Relaxed surfaces of Nb4S9 (R3m)

Miller indices refer to the conventional cell with roughly a = 6.7 Å, c = 23.0 Å. A slab's termination, or an adsorbate's site, needn't be the most stable one. Unless it was free, the lattice is the bulk crystal's, which may come from another functional.

A (0001) slab (8 Nb and 18 S atoms, net moment 1.7 μB), relaxed in r2SCAN+D4 with the first 12 atoms held:
26
Lattice="6.7139 0 0 -3.3569 5.8144 0 0 0 27.3604" pbc="T T F"
S -1.67 2.912 10.536
S 1.67 2.912 10.536
S 0 5.805 10.536
S 0 0 12.334
S 1.698 0.981 15.026
S 5.015 0.981 15.026
S 3.357 3.853 15.026
S 0 3.876 15.168
Nb 0 1.822 16.585
Nb 3.357 1.938 16.604
Nb -1.779 4.903 16.585
Nb 1.779 4.903 16.585
S -1.659 2.918 7.386
S 1.659 2.918 7.386
S 0 5.792 7.386
S 0 0 7.54
Nb 1.779 1.027 8.951
Nb 4.935 1.027 8.951
Nb 3.357 3.76 8.951
Nb 0 3.876 8.969
S 0 0 10.39
S 0 3.876 18.042
S 1.687 0.974 18.17
S 5.027 0.974 18.17
S 3.357 3.867 18.17
S 0 3.876 19.984

A (0001) slab (16 Nb and 36 S atoms, net moment 2.6 μB), relaxed in r2SCAN+D4 with the first 26 atoms held:
52
Lattice="6.7139 0 0 0 11.6288 0 0 0 30.0527" pbc="T T F"
Nb 0 1.822 11.641
Nb 1.779 4.903 11.641
Nb 4.935 4.903 11.641
Nb 3.357 7.637 11.641
Nb 1.578 10.718 11.641
Nb 5.136 10.718 11.641
Nb 3.357 1.938 11.66
Nb 0 7.753 11.66
S 0 3.876 13.081
S 3.357 9.691 13.081
S 1.686 0.974 13.228
S 5.027 0.974 13.228
S 3.357 3.867 13.228
S 1.67 6.788 13.228
S 5.043 6.788 13.228
S 0 9.681 13.228
S 0 3.876 15.026
S 3.357 9.691 15.026
S 0 1.915 17.719
S 1.698 4.857 17.719
S 5.015 4.857 17.719
S 3.357 7.729 17.719
S 1.658 10.671 17.719
S 5.055 10.671 17.719
S 3.357 1.938 17.86
S 0 7.753 17.86
S 0 1.418 8.999
S 1.823 0.889 10.062
S 4.891 0.889 10.062
S 3.357 3.871 10.064
S 1.656 6.802 10.077
S 5.057 6.802 10.077
S 0 9.68 10.079
S 3.357 9.656 10.22
S 0 3.987 10.267
Nb 1.582 2.985 19.276
Nb 5.131 2.985 19.276
Nb 0 5.764 19.317
Nb 3.357 5.807 19.291
Nb 1.726 8.736 19.311
Nb 4.987 8.736 19.311
Nb 3.357 11.508 19.27
Nb 0 11.627 19.284
S 3.357 1.927 20.725
S 0 1.929 20.848
S 0 7.752 20.845
S 1.69 4.848 20.869
S 5.024 4.848 20.869
S 3.357 7.73 20.864
S 1.665 10.668 20.854
S 5.048 10.668 20.854
S 3.357 1.917 22.666
